Relaxed structures from a DFT study of the etch step (*N)SiF3 + HF(g) → *NH + SiF4(g) (HF breaking the last Si-N back bond, with a neighbouring group of the surface as the proton's relay; once the site has reacted with 2 HF; the site also has a dative bond to *NH2) on β-Si3N4(0001) with 6.0 NH2 and 6.0 NH per nm²

They can include metastable forms and reference structures, such as a clean host or a free molecule. Learned potentials proposed many of the starting structures, and made any amorphous part.

A slab (F4H46N68Si45), relaxed in r2SCAN+rVV10 with the first 60 atoms held:
163
Lattice="13.1581 0 0 -6.5791 11.3953 0 0 0 25" pbc="T T F"
H 10.91 0.98 6
H 6.86 1.36 6
H 1.97 1.46 6
H 4.33 4.77 6
H 0.28 5.16 6
H 8.55 5.26 6
H -2.25 8.57 6
H 6.86 8.96 6
H 1.97 9.06 6
H 4.55 1.87 6.36
H -0.66 2.73 6.36
H 9.27 3 6.36
H -2.03 5.66 6.36
H 5.92 6.52 6.36
H 2.69 6.8 6.36
H 4.55 9.46 6.36
H -0.66 10.32 6.36
H -3.89 10.6 6.36
N 8.77 0 7.2
Si 10.49 0.21 7.2
Si 7.73 1.38 7.2
Si 1.52 2.21 7.2
N -0.2 2.39 7.2
N 4.61 2.43 7.2
N 8.75 2.78 7.2
N 2.19 3.8 7.2
Si 3.91 4.01 7.2
Si 1.15 5.18 7.2
Si 8.1 6.01 7.2
N -1.97 6.22 7.2
N 6.38 6.19 7.2
N 2.17 6.58 7.2
N 8.768 7.6 7.2
Si -2.67 7.81 7.2
Si 7.73 8.98 7.2
Si 1.52 9.8 7.2
N -0.2 9.99 7.2
N 4.61 10.02 7.2
N -4.41 10.38 7.2
N 4.39 0 8.65
N 10.98 1.02 8.65
N 1.97 1.37 8.65
N 6.78 1.41 8.65
Si 5.06 1.59 8.65
Si -1.15 2.42 8.65
Si 9.25 3.59 8.65
N -2.19 3.8 8.65
N 4.41 4.82 8.65
N 0.2 5.2 8.65
N 8.55 5.17 8.65
Si -1.52 5.39 8.65
Si 5.43 6.22 8.65
Si 2.67 7.38 8.65
N 4.39 7.6 8.65
N -2.17 8.62 8.65
N 1.97 8.97 8.65
N 6.78 9 8.65
Si 5.06 9.19 8.65
Si -1.15 10.02 8.65
Si -3.91 11.18 8.65
N 8.788 0.012 10.144
Si 10.512 0.212 10.124
Si 7.739 1.393 10.103
Si 1.513 2.202 10.099
N -0.214 2.398 10.119
N 4.633 2.425 10.091
N 8.761 2.792 10.094
Si 3.912 4 10.112
Si 1.155 5.182 10.115
Si 8.074 5.999 10.099
N -1.964 6.226 10.083
N 6.346 6.159 10.108
N 2.175 6.587 10.089
N 8.764 7.583 10.121
Si -2.675 7.807 10.1
Si 7.734 8.971 10.099
Si 1.516 9.813 10.102
N -0.208 9.987 10.093
N 4.628 10.018 10.1
N -4.387 10.357 10.089
N 2.192 3.792 10.151
N 2.016 1.325 11.471
Si 5.084 1.59 11.546
Si 9.247 3.604 11.547
Si -1.511 5.409 11.536
Si 2.678 7.408 11.535
N 1.968 8.981 11.549
Si -3.868 11.154 11.54
N 11.041 1.004 11.608
N 6.805 1.44 11.563
Si -1.159 2.448 11.569
N -2.201 3.82 11.595
N 4.352 4.791 11.594
N 0.209 5.212 11.571
N 8.521 5.17 11.556
Si 5.388 6.18 11.57
N 4.392 7.593 11.631
N -2.193 8.612 11.551
N 6.797 8.988 11.551
Si 5.086 9.173 11.551
Si -1.151 9.992 11.557
N -2.156 11.392 11.632
H 2.492 1.977 12.087
N 4.474 2.443 12.898
N 8.77 2.73 12.936
N 6.405 6.206 12.949
N -2.056 6.265 12.895
N 2.206 6.526 12.9
N -0.144 9.996 12.938
N 4.576 10.021 12.946
N -4.356 10.299 12.936
Si 7.735 1.37 13.023
Si 8.101 6.037 12.981
Si -2.695 7.838 13.037
Si 7.727 8.979 13.019
Si 1.55 9.8 13.021
Si 10.484 0.185 13.058
Si 3.796 4.012 13.07
Si 1.117 5.24 13.069
N 8.775 0.005 13.162
N -0.36 2.657 13.189
N 8.756 7.604 13.158
N 2.064 3.804 13.334
H -0.741 3.555 13.507
H 2.911 6.538 13.633
H 6.072 6.894 13.624
H 4.154 9.379 13.617
H -0.499 10.65 13.633
H 4.209 1.818 13.651
H 9.425 2.873 13.7
H -2.09 5.68 13.722
H -4.415 10.917 13.736
H -0.954 2.005 13.752
F 0.936 0.894 14.195
Si 1.323 2.485 14.223
N 6.729 1.323 14.421
N 6.753 8.921 14.439
N 2.122 8.981 14.425
N 11.06 0.879 14.522
N 4.307 4.894 14.455
N 8.505 5.168 14.492
N 0.185 5.479 14.472
N -2.157 8.481 14.533
H -1.189 8.775 14.544
H 6.055 2.057 14.578
H 7.849 4.403 14.632
H 5.284 5.115 14.562
H -0.414 6.279 14.583
H 1.781 8.052 14.628
H 6.064 9.646 14.567
H 9.704 4.513 14.739
F 10.56 3.916 14.929
H -2.721 9.221 14.926
H 11.874 0.51 14.987
F 2.748 2.067 14.976
H 10.599 1.59 15.069
H 7.173 1.036 15.281
H 3.878 4.605 15.323
H 0.158 4.85 15.255
H 8.392 5.822 15.263
H 7.274 8.759 15.29
H 2.167 9.547 15.261
F 0.564 2.98 15.558

A slab (F4H46N68Si45), relaxed in r2SCAN+rVV10 with the first 60 atoms held:
163
Lattice="13.1581 0 0 -6.5791 11.3953 0 0 0 25" pbc="T T F"
H 10.91 0.98 6
H 6.86 1.36 6
H 1.97 1.46 6
H 4.33 4.77 6
H 0.28 5.16 6
H 8.55 5.26 6
H -2.25 8.57 6
H 6.86 8.96 6
H 1.97 9.06 6
H 4.55 1.87 6.36
H -0.66 2.73 6.36
H 9.27 3 6.36
H -2.03 5.66 6.36
H 5.92 6.52 6.36
H 2.69 6.8 6.36
H 4.55 9.46 6.36
H -0.66 10.32 6.36
H -3.89 10.6 6.36
N 8.77 0 7.2
Si 10.49 0.21 7.2
Si 7.73 1.38 7.2
Si 1.52 2.21 7.2
N -0.2 2.39 7.2
N 4.61 2.43 7.2
N 8.75 2.78 7.2
N 2.19 3.8 7.2
Si 3.91 4.01 7.2
Si 1.15 5.18 7.2
Si 8.1 6.01 7.2
N -1.97 6.22 7.2
N 6.38 6.19 7.2
N 2.17 6.58 7.2
N 8.768 7.6 7.2
Si -2.67 7.81 7.2
Si 7.73 8.98 7.2
Si 1.52 9.8 7.2
N -0.2 9.99 7.2
N 4.61 10.02 7.2
N -4.41 10.38 7.2
N 4.39 0 8.65
N 10.98 1.02 8.65
N 1.97 1.37 8.65
N 6.78 1.41 8.65
Si 5.06 1.59 8.65
Si -1.15 2.42 8.65
Si 9.25 3.59 8.65
N -2.19 3.8 8.65
N 4.41 4.82 8.65
N 0.2 5.2 8.65
N 8.55 5.17 8.65
Si -1.52 5.39 8.65
Si 5.43 6.22 8.65
Si 2.67 7.38 8.65
N 4.39 7.6 8.65
N -2.17 8.62 8.65
N 1.97 8.97 8.65
N 6.78 9 8.65
Si 5.06 9.19 8.65
Si -1.15 10.02 8.65
Si -3.91 11.18 8.65
N 8.79 0.013 10.141
Si 10.513 0.21 10.123
Si 7.743 1.393 10.101
Si 1.509 2.202 10.1
N -0.218 2.399 10.124
N 4.635 2.426 10.09
N 8.764 2.793 10.097
Si 3.911 4 10.107
Si 1.153 5.183 10.111
Si 8.073 5.996 10.106
N -1.961 6.225 10.079
N 6.344 6.156 10.11
N 2.174 6.586 10.092
N 8.765 7.58 10.113
Si -2.677 7.804 10.098
Si 7.736 8.966 10.098
Si 1.519 9.812 10.108
N -0.206 9.987 10.091
N 4.627 10.017 10.102
N -4.391 10.358 10.087
N 2.191 3.792 10.154
N 2.011 1.33 11.476
Si 5.09 1.582 11.539
Si -1.518 5.413 11.536
Si 2.677 7.413 11.538
N -2.196 8.613 11.545
N 6.801 8.979 11.547
Si 5.093 9.16 11.543
Si -1.155 9.991 11.55
Si -3.873 11.155 11.536
N 11.046 0.997 11.612
N 6.808 1.433 11.562
Si -1.168 2.447 11.572
Si 9.231 3.613 11.554
N 10.948 3.821 11.615
N 4.346 4.791 11.594
N 0.205 5.205 11.566
N 8.506 5.172 11.562
Si 5.394 6.181 11.574
N 4.393 7.587 11.617
N 1.971 8.987 11.558
N -2.16 11.392 11.624
H 2.518 1.973 12.075
N 4.471 2.434 12.889
N 8.756 2.722 12.936
N -2.054 6.277 12.892
N 2.214 6.515 12.898
N -0.156 9.988 12.928
N 4.588 10.012 12.935
N -4.365 10.303 12.924
Si 10.484 0.165 13.047
Si 7.735 1.35 13.025
Si 3.777 3.991 13.036
Si 8.096 6.012 13.027
N 6.39 6.178 12.967
Si -2.713 7.845 13.029
Si 7.729 8.976 13.02
Si 1.531 9.793 13.048
Si 1.114 5.245 13.054
N 8.743 7.598 13.142
N -0.365 2.675 13.197
N 2.206 11.387 13.155
N 2.062 3.81 13.353
H -0.631 3.634 13.459
H 4.207 1.802 13.636
H -2.387 5.654 13.623
H -0.531 10.6 13.648
H 9.402 2.862 13.703
H 2.728 6.791 13.731
H 6.023 6.818 13.672
H 4.478 9.375 13.717
H -4.379 10.895 13.746
H -1.027 2.136 13.797
F 0.872 0.877 14.212
Si 1.301 2.461 14.213
N 6.747 1.287 14.428
N 8.67 5.201 14.441
N 0.089 5.392 14.414
N 11.018 0.928 14.515
N 4.434 4.738 14.51
H 5.452 4.727 14.486
H -0.562 6.156 14.483
N -2.194 8.489 14.531
N 1.811 9.017 14.546
N 6.786 8.961 14.453
H -1.227 8.775 14.59
H 6.083 2.01 14.651
H 8.261 4.32 14.71
H 1.341 8.13 14.672
H 6.264 9.78 14.722
H 4.191 6.088 14.842
H 11.879 0.602 14.934
F 2.742 2.008 14.921
H 2.736 8.922 14.941
H -2.775 9.206 14.943
F 4.052 7.103 15.072
H 7.114 0.827 15.247
H 10.318 1.058 15.23
H 8.819 5.798 15.243
H 4.113 4.188 15.304
H 0.388 5.034 15.307
H 7.232 8.542 15.256
F 0.597 2.972 15.57

A slab (F4H46N68Si45), relaxed in r2SCAN+rVV10 with the first 60 atoms held:
163
Lattice="13.1581 0 0 -6.5791 11.3953 0 0 0 25" pbc="T T F"
H 10.91 0.98 6
H 6.86 1.36 6
H 1.97 1.46 6
H 4.33 4.77 6
H 0.28 5.16 6
H 8.55 5.26 6
H -2.25 8.57 6
H 6.86 8.96 6
H 1.97 9.06 6
H 4.55 1.87 6.36
H -0.66 2.73 6.36
H 9.27 3 6.36
H -2.03 5.66 6.36
H 5.92 6.52 6.36
H 2.69 6.8 6.36
H 4.55 9.46 6.36
H -0.66 10.32 6.36
H -3.89 10.6 6.36
N 8.77 0 7.2
Si 10.49 0.21 7.2
Si 7.73 1.38 7.2
Si 1.52 2.21 7.2
N -0.2 2.39 7.2
N 4.61 2.43 7.2
N 8.75 2.78 7.2
N 2.19 3.8 7.2
Si 3.91 4.01 7.2
Si 1.15 5.18 7.2
Si 8.1 6.01 7.2
N -1.97 6.22 7.2
N 6.38 6.19 7.2
N 2.17 6.58 7.2
N 8.768 7.6 7.2
Si -2.67 7.81 7.2
Si 7.73 8.98 7.2
Si 1.52 9.8 7.2
N -0.2 9.99 7.2
N 4.61 10.02 7.2
N -4.41 10.38 7.2
N 4.39 0 8.65
N 10.98 1.02 8.65
N 1.97 1.37 8.65
N 6.78 1.41 8.65
Si 5.06 1.59 8.65
Si -1.15 2.42 8.65
Si 9.25 3.59 8.65
N -2.19 3.8 8.65
N 4.41 4.82 8.65
N 0.2 5.2 8.65
N 8.55 5.17 8.65
Si -1.52 5.39 8.65
Si 5.43 6.22 8.65
Si 2.67 7.38 8.65
N 4.39 7.6 8.65
N -2.17 8.62 8.65
N 1.97 8.97 8.65
N 6.78 9 8.65
Si 5.06 9.19 8.65
Si -1.15 10.02 8.65
Si -3.91 11.18 8.65
N 8.768 0.004 10.127
Si 10.487 0.201 10.102
Si 7.735 1.394 10.104
Si 1.507 2.212 10.093
N -0.22 2.401 10.097
N 4.631 2.422 10.097
N 8.761 2.795 10.098
Si 3.92 4 10.116
Si 1.16 5.184 10.112
Si 8.085 6.002 10.103
N -1.94 6.215 10.101
N 6.359 6.179 10.096
N 2.175 6.591 10.096
N -4.381 7.588 10.129
Si -2.66 7.798 10.105
Si 7.743 8.978 10.101
Si 1.507 9.809 10.103
N -0.216 9.989 10.097
N 4.62 10.016 10.094
N -4.384 10.368 10.091
N 2.198 3.8 10.17
N 2.007 1.335 11.452
Si -1.169 2.409 11.549
Si 2.676 7.414 11.544
N 10.975 1.006 11.558
N 6.793 1.425 11.56
Si 5.071 1.588 11.556
Si 9.248 3.604 11.557
N 4.391 4.809 11.581
N 0.235 5.187 11.588
N 8.543 5.178 11.554
Si -1.496 5.384 11.563
Si 5.416 6.215 11.557
N 4.392 7.607 11.639
N -2.166 8.605 11.556
N 1.962 8.983 11.555
N 6.804 9.015 11.554
Si 5.088 9.191 11.551
Si -1.149 10 11.565
Si -3.892 11.173 11.551
N -2.189 3.801 11.659
N -2.173 11.388 11.671
H 2.228 1.953 12.224
N 4.527 2.473 12.922
N 8.749 2.727 12.939
N -2.036 6.258 12.927
N 6.449 6.253 12.909
N 2.186 6.533 12.915
N -0.145 9.983 12.948
N 4.584 10.06 12.935
N -4.431 10.349 12.942
Si 10.465 0.217 13.018
Si 7.718 1.364 13.022
N -0.201 2.405 12.971
Si 8.133 6.027 13.009
Si -2.681 7.846 13.026
Si 7.724 8.976 13.028
Si 1.549 9.791 13.036
H 0.328 1.543 13.063
Si 3.975 4.084 13.104
Si 1.155 5.193 13.061
N 8.762 0.001 13.173
N -4.379 7.615 13.183
N 2.253 3.918 13.551
H -2.467 5.635 13.609
H 6.103 6.917 13.6
H 4.187 9.423 13.626
H 4.377 1.843 13.702
H 9.473 2.743 13.652
H 2.876 6.587 13.659
H -3.788 10.446 13.721
H -0.517 10.615 13.653
H -0.829 2.491 13.762
H -0.484 6.237 14.286
N 6.725 1.324 14.437
N 8.679 5.189 14.422
N -2.217 8.703 14.446
N 6.724 8.874 14.434
N 2.144 9.01 14.446
N 10.898 1.052 14.487
F 2.077 1.342 14.494
N 4.565 4.909 14.461
N 0.199 5.51 14.498
H 8.323 4.257 14.578
H 5.519 5.208 14.55
H -1.238 8.87 14.622
H 6.071 9.625 14.6
H 6.186 2.145 14.676
H 1.907 8.074 14.74
Si 1.96 2.883 14.845
H 11.829 0.927 14.86
H -0.314 4.733 14.895
H 10.232 0.886 15.23
H 2.27 9.607 15.25
H 7.169 0.942 15.26
H 3.987 5.086 15.268
H 8.635 5.738 15.271
H -2.7 8.425 15.289
H 7.222 8.635 15.28
H 1.244 5.972 15.455
F 0.574 3.017 15.605
F 3.03 3.033 16
F 2.051 6.286 15.987

A slab (H46N68Si44), relaxed in r2SCAN+rVV10 with the first 60 atoms held:
158
Lattice="13.1581 0 0 -6.5791 11.3953 0 0 0 25" pbc="T T F"
H 10.91 0.98 6
H 6.86 1.36 6
H 1.97 1.46 6
H 4.33 4.77 6
H 0.28 5.16 6
H 8.55 5.26 6
H -2.25 8.57 6
H 6.86 8.96 6
H 1.97 9.06 6
H 4.55 1.87 6.36
H -0.66 2.73 6.36
H 9.27 3 6.36
H -2.03 5.66 6.36
H 5.92 6.52 6.36
H 2.69 6.8 6.36
H 4.55 9.46 6.36
H -0.66 10.32 6.36
H -3.89 10.6 6.36
N 8.77 0 7.2
Si 10.49 0.21 7.2
Si 7.73 1.38 7.2
Si 1.52 2.21 7.2
N -0.2 2.39 7.2
N 4.61 2.43 7.2
N 8.75 2.78 7.2
N 2.19 3.8 7.2
Si 3.91 4.01 7.2
Si 1.15 5.18 7.2
Si 8.1 6.01 7.2
N -1.97 6.22 7.2
N 6.38 6.19 7.2
N 2.17 6.58 7.2
N 8.768 7.6 7.2
Si -2.67 7.81 7.2
Si 7.73 8.98 7.2
Si 1.52 9.8 7.2
N -0.2 9.99 7.2
N 4.61 10.02 7.2
N -4.41 10.38 7.2
N 4.39 0 8.65
N 10.98 1.02 8.65
N 1.97 1.37 8.65
N 6.78 1.41 8.65
Si 5.06 1.59 8.65
Si -1.15 2.42 8.65
Si 9.25 3.59 8.65
N -2.19 3.8 8.65
N 4.41 4.82 8.65
N 0.2 5.2 8.65
N 8.55 5.17 8.65
Si -1.52 5.39 8.65
Si 5.43 6.22 8.65
Si 2.67 7.38 8.65
N 4.39 7.6 8.65
N -2.17 8.62 8.65
N 1.97 8.97 8.65
N 6.78 9 8.65
Si 5.06 9.19 8.65
Si -1.15 10.02 8.65
Si -3.91 11.18 8.65
N 8.769 0.005 10.127
Si 10.489 0.203 10.103
Si 7.739 1.397 10.101
Si 1.501 2.215 10.09
N -0.223 2.39 10.104
N 4.63 2.419 10.097
N 8.761 2.799 10.1
Si 3.92 4.002 10.112
Si 1.158 5.187 10.113
Si 8.088 6.003 10.103
N -1.953 6.212 10.099
N 6.364 6.19 10.094
N 2.181 6.59 10.099
N -4.384 7.59 10.132
Si -2.663 7.796 10.103
Si 7.737 8.977 10.103
Si 1.51 9.81 10.099
N -0.214 9.985 10.095
N 4.618 10.014 10.096
N -4.39 10.367 10.091
N 2.198 3.801 10.154
N 2.031 1.339 11.449
Si 5.077 1.573 11.546
Si -3.886 11.167 11.545
N 10.975 1.004 11.557
N 6.795 1.423 11.557
Si -1.167 2.403 11.575
Si 9.253 3.605 11.563
N 4.423 4.803 11.573
N 0.225 5.217 11.58
N 8.541 5.18 11.56
Si -1.498 5.387 11.565
Si 5.424 6.218 11.556
Si 2.675 7.412 11.551
N 4.393 7.606 11.645
N -2.168 8.6 11.556
N 1.96 8.98 11.551
N 6.802 9.03 11.562
Si 5.081 9.196 11.56
Si -1.147 9.991 11.559
N -2.184 3.801 11.665
N -2.17 11.377 11.662
H 2.442 1.978 12.12
N 4.506 2.436 12.915
N 8.75 2.73 12.944
N 6.439 6.248 12.924
N -2.029 6.256 12.939
N 2.181 6.555 12.943
N -0.15 9.989 12.945
N 4.566 10.062 12.941
Si 10.466 0.234 13.028
Si 7.724 1.365 13.016
H 0.552 1.698 13.008
N -0.249 2.31 13.002
Si 8.128 6.032 13.013
Si -2.679 7.836 13.024
Si 7.726 8.991 13.033
Si 1.545 9.8 13.02
N -4.418 10.371 12.965
Si 3.96 4.054 13.065
Si 1.142 5.204 13.056
N -4.382 7.624 13.185
N 2.18 11.392 13.173
N 2.269 3.948 13.358
H 9.508 2.661 13.624
H 1.906 3.046 13.62
H -0.228 3.088 13.649
H -2.474 5.623 13.605
H 2.934 6.533 13.628
H 6.091 6.913 13.613
H 4.178 9.426 13.636
H -0.509 10.647 13.634
H 4.324 1.814 13.693
H -3.685 10.343 13.672
N 6.716 1.322 14.43
N 0.107 5.103 14.431
N 8.683 5.197 14.422
N -2.231 8.727 14.438
N 6.721 8.899 14.438
N 2.11 8.985 14.438
N 10.825 1.118 14.467
H 8.403 4.234 14.54
N 4.528 4.889 14.457
H -0.645 5.77 14.517
H 11.769 1.442 14.609
H 6.176 2.155 14.62
H 5.505 5.102 14.58
H 1.776 8.047 14.601
H -1.245 8.887 14.59
H 6.085 9.67 14.587
H 10.399 0.753 15.307
H 7.226 1.048 15.261
H 4.047 4.692 15.32
H 0.584 4.948 15.307
H 8.615 5.718 15.284
H -2.683 8.403 15.281
H 7.235 8.691 15.283
H 2.063 9.543 15.278

A slab (H46N68Si44), relaxed in r2SCAN+rVV10 with the first 60 atoms held:
158
Lattice="13.1581 0 0 -6.5791 11.3953 0 0 0 25" pbc="T T F"
H 10.91 0.98 6
H 6.86 1.36 6
H 1.97 1.46 6
H 4.33 4.77 6
H 0.28 5.16 6
H 8.55 5.26 6
H -2.25 8.57 6
H 6.86 8.96 6
H 1.97 9.06 6
H 4.55 1.87 6.36
H -0.66 2.73 6.36
H 9.27 3 6.36
H -2.03 5.66 6.36
H 5.92 6.52 6.36
H 2.69 6.8 6.36
H 4.55 9.46 6.36
H -0.66 10.32 6.36
H -3.89 10.6 6.36
N 8.77 0 7.2
Si 10.49 0.21 7.2
Si 7.73 1.38 7.2
Si 1.52 2.21 7.2
N -0.2 2.39 7.2
N 4.61 2.43 7.2
N 8.75 2.78 7.2
N 2.19 3.8 7.2
Si 3.91 4.01 7.2
Si 1.15 5.18 7.2
Si 8.1 6.01 7.2
N -1.97 6.22 7.2
N 6.38 6.19 7.2
N 2.17 6.58 7.2
N 8.768 7.6 7.2
Si -2.67 7.81 7.2
Si 7.73 8.98 7.2
Si 1.52 9.8 7.2
N -0.2 9.99 7.2
N 4.61 10.02 7.2
N -4.41 10.38 7.2
N 4.39 0 8.65
N 10.98 1.02 8.65
N 1.97 1.37 8.65
N 6.78 1.41 8.65
Si 5.06 1.59 8.65
Si -1.15 2.42 8.65
Si 9.25 3.59 8.65
N -2.19 3.8 8.65
N 4.41 4.82 8.65
N 0.2 5.2 8.65
N 8.55 5.17 8.65
Si -1.52 5.39 8.65
Si 5.43 6.22 8.65
Si 2.67 7.38 8.65
N 4.39 7.6 8.65
N -2.17 8.62 8.65
N 1.97 8.97 8.65
N 6.78 9 8.65
Si 5.06 9.19 8.65
Si -1.15 10.02 8.65
Si -3.91 11.18 8.65
N 8.77 0.006 10.125
Si 10.489 0.203 10.103
Si 7.739 1.397 10.101
Si 1.502 2.215 10.091
N -0.223 2.39 10.103
N 4.63 2.419 10.096
N 8.761 2.799 10.1
Si 3.921 4.002 10.116
Si 1.159 5.186 10.113
Si 8.086 6.003 10.104
N -1.953 6.212 10.1
N 6.362 6.19 10.096
N 2.181 6.59 10.098
N 8.774 7.59 10.132
Si -2.663 7.795 10.103
Si 7.737 8.978 10.103
Si 1.51 9.812 10.097
N -0.213 9.983 10.094
N 4.619 10.014 10.096
N -4.391 10.367 10.091
N 2.199 3.802 10.155
N 2.033 1.342 11.451
Si 5.078 1.567 11.541
Si 2.674 7.417 11.546
N 1.961 8.985 11.55
Si -3.886 11.169 11.545
N 10.975 1.004 11.557
N 6.796 1.419 11.556
Si -1.166 2.403 11.575
Si 9.252 3.605 11.563
N 4.423 4.8 11.582
N 0.227 5.216 11.581
N 8.537 5.18 11.561
Si -1.498 5.387 11.565
Si 5.421 6.215 11.558
N 4.392 7.606 11.648
N -2.166 8.596 11.557
N 6.802 9.03 11.562
Si 5.081 9.197 11.56
Si -1.148 9.988 11.557
N -2.184 3.801 11.665
N -2.169 11.372 11.654
H 2.433 1.981 12.13
N 4.507 2.424 12.904
N 8.748 2.731 12.943
N -2.029 6.254 12.94
N 6.438 6.258 12.929
N 2.171 6.564 12.937
N -0.151 9.988 12.945
N 4.564 10.063 12.94
Si 10.465 0.237 13.029
Si 7.721 1.367 13.018
H 0.581 1.733 12.983
N -0.246 2.311 13.002
Si 8.128 6.032 13.014
Si -2.678 7.835 13.025
Si 7.729 8.993 13.031
Si 1.543 9.803 13.018
N -4.416 10.371 12.964
Si 3.974 4.037 13.081
Si 1.145 5.203 13.057
N -4.381 7.624 13.185
N 2.178 11.394 13.176
N 2.279 3.958 13.368
H 9.503 2.668 13.627
H -0.222 3.101 13.635
H -2.477 5.621 13.605
H 2.901 6.593 13.641
H 6.111 6.958 13.596
H 4.18 9.427 13.637
H -0.513 10.644 13.633
H 4.396 1.821 13.709
H 1.936 3.082 13.73
H -3.688 10.352 13.675
N 6.715 1.333 14.433
N 0.112 5.106 14.432
N 8.682 5.196 14.422
N -2.23 8.725 14.439
N 6.72 8.899 14.435
N 2.102 8.983 14.44
N 10.83 1.122 14.464
H 8.388 4.237 14.542
N 4.615 4.714 14.517
H 5.524 5.149 14.53
H -0.649 5.763 14.516
H 11.774 1.449 14.595
H 6.2 2.178 14.647
H 1.715 8.067 14.619
H -1.245 8.886 14.593
H 6.09 9.675 14.583
H 3.994 5.057 15.23
H 10.406 0.769 15.31
H 7.218 1.028 15.257
H 0.576 4.936 15.312
H 8.607 5.719 15.283
H -2.686 8.407 15.282
H 7.236 8.694 15.28
H 2.066 9.557 15.272

A slab (H46N68Si44), relaxed in r2SCAN+rVV10 with the first 60 atoms held:
158
Lattice="13.1581 0 0 -6.5791 11.3953 0 0 0 25" pbc="T T F"
H 10.91 0.98 6
H 6.86 1.36 6
H 1.97 1.46 6
H 4.33 4.77 6
H 0.28 5.16 6
H 8.55 5.26 6
H -2.25 8.57 6
H 6.86 8.96 6
H 1.97 9.06 6
H 4.55 1.87 6.36
H -0.66 2.73 6.36
H 9.27 3 6.36
H -2.03 5.66 6.36
H 5.92 6.52 6.36
H 2.69 6.8 6.36
H 4.55 9.46 6.36
H -0.66 10.32 6.36
H -3.89 10.6 6.36
N 8.77 0 7.2
Si 10.49 0.21 7.2
Si 7.73 1.38 7.2
Si 1.52 2.21 7.2
N -0.2 2.39 7.2
N 4.61 2.43 7.2
N 8.75 2.78 7.2
N 2.19 3.8 7.2
Si 3.91 4.01 7.2
Si 1.15 5.18 7.2
Si 8.1 6.01 7.2
N -1.97 6.22 7.2
N 6.38 6.19 7.2
N 2.17 6.58 7.2
N 8.768 7.6 7.2
Si -2.67 7.81 7.2
Si 7.73 8.98 7.2
Si 1.52 9.8 7.2
N -0.2 9.99 7.2
N 4.61 10.02 7.2
N -4.41 10.38 7.2
N 4.39 0 8.65
N 10.98 1.02 8.65
N 1.97 1.37 8.65
N 6.78 1.41 8.65
Si 5.06 1.59 8.65
Si -1.15 2.42 8.65
Si 9.25 3.59 8.65
N -2.19 3.8 8.65
N 4.41 4.82 8.65
N 0.2 5.2 8.65
N 8.55 5.17 8.65
Si -1.52 5.39 8.65
Si 5.43 6.22 8.65
Si 2.67 7.38 8.65
N 4.39 7.6 8.65
N -2.17 8.62 8.65
N 1.97 8.97 8.65
N 6.78 9 8.65
Si 5.06 9.19 8.65
Si -1.15 10.02 8.65
Si -3.91 11.18 8.65
N 8.769 0.008 10.132
Si 10.49 0.203 10.103
Si 7.736 1.4 10.103
Si 1.502 2.214 10.089
N -0.223 2.395 10.1
N 4.628 2.418 10.096
N 8.763 2.799 10.101
Si 3.918 4.001 10.112
Si 1.158 5.188 10.116
Si 8.087 6.001 10.104
N -1.955 6.213 10.098
N 6.363 6.189 10.095
N 2.181 6.592 10.1
N 8.774 7.589 10.133
Si -2.664 7.797 10.102
Si 7.738 8.975 10.101
Si 1.511 9.811 10.1
N -0.213 9.985 10.095
N 4.618 10.014 10.096
N -4.383 10.358 10.087
N 2.196 3.801 10.156
N 2.018 1.32 11.434
Si 5.068 1.576 11.549
Si -3.887 11.16 11.542
N 10.985 1.003 11.559
N 6.79 1.43 11.56
Si -1.159 2.406 11.569
Si 9.257 3.606 11.563
N 4.419 4.801 11.573
N 0.223 5.226 11.58
N 8.542 5.179 11.56
Si -1.498 5.391 11.564
Si 5.421 6.213 11.557
Si 2.673 7.412 11.554
N 4.392 7.604 11.646
N -2.169 8.602 11.556
N 1.964 8.985 11.553
N 6.802 9.03 11.561
Si 5.082 9.192 11.557
Si -1.146 9.992 11.559
N -2.179 3.801 11.666
N -2.171 11.375 11.663
H 2.331 1.941 12.167
N 4.488 2.436 12.917
N 8.755 2.73 12.943
N 6.44 6.244 12.924
N -2.032 6.259 12.935
N -0.148 9.993 12.945
N 4.57 10.061 12.94
Si 10.466 0.23 13.021
Si 7.721 1.37 13.015
N -0.179 2.368 12.965
Si 8.129 6.031 13.013
N 2.173 6.568 12.951
Si -2.68 7.837 13.023
Si 7.724 8.99 13.032
Si 1.546 9.803 13.021
N -4.423 10.374 12.968
Si 3.93 4.051 13.062
Si 1.128 5.217 13.066
N 8.761 0.004 13.178
H 0.324 1.524 13.196
N -4.383 7.625 13.185
H 1.8 3.051 13.433
N 2.244 3.954 13.365
H 9.508 2.68 13.628
H -2.45 5.626 13.616
H 2.932 6.528 13.629
H 6.092 6.909 13.614
H 4.174 9.427 13.633
H -0.505 10.656 13.631
H 4.253 1.806 13.675
H -0.434 2.954 13.748
H -3.686 10.339 13.671
N 6.71 1.324 14.424
N 4.495 4.905 14.446
N 0.095 5.148 14.446
N 8.68 5.198 14.425
N -2.232 8.73 14.436
N 6.72 8.894 14.438
N 2.116 8.996 14.441
N 10.843 1.1 14.474
H 6.129 2.135 14.587
H 8.381 4.241 14.55
H 5.474 5.114 14.561
H -0.614 5.857 14.557
H 1.796 8.051 14.599
H -1.247 8.896 14.585
H 6.068 9.65 14.589
H 11.799 1.297 14.718
H 10.334 0.758 15.277
H 7.209 1.077 15.268
H 4.03 4.68 15.312
H 0.586 4.964 15.309
H 8.606 5.726 15.283
H -2.681 8.404 15.281
H 7.231 8.684 15.284
H 2.054 9.552 15.283
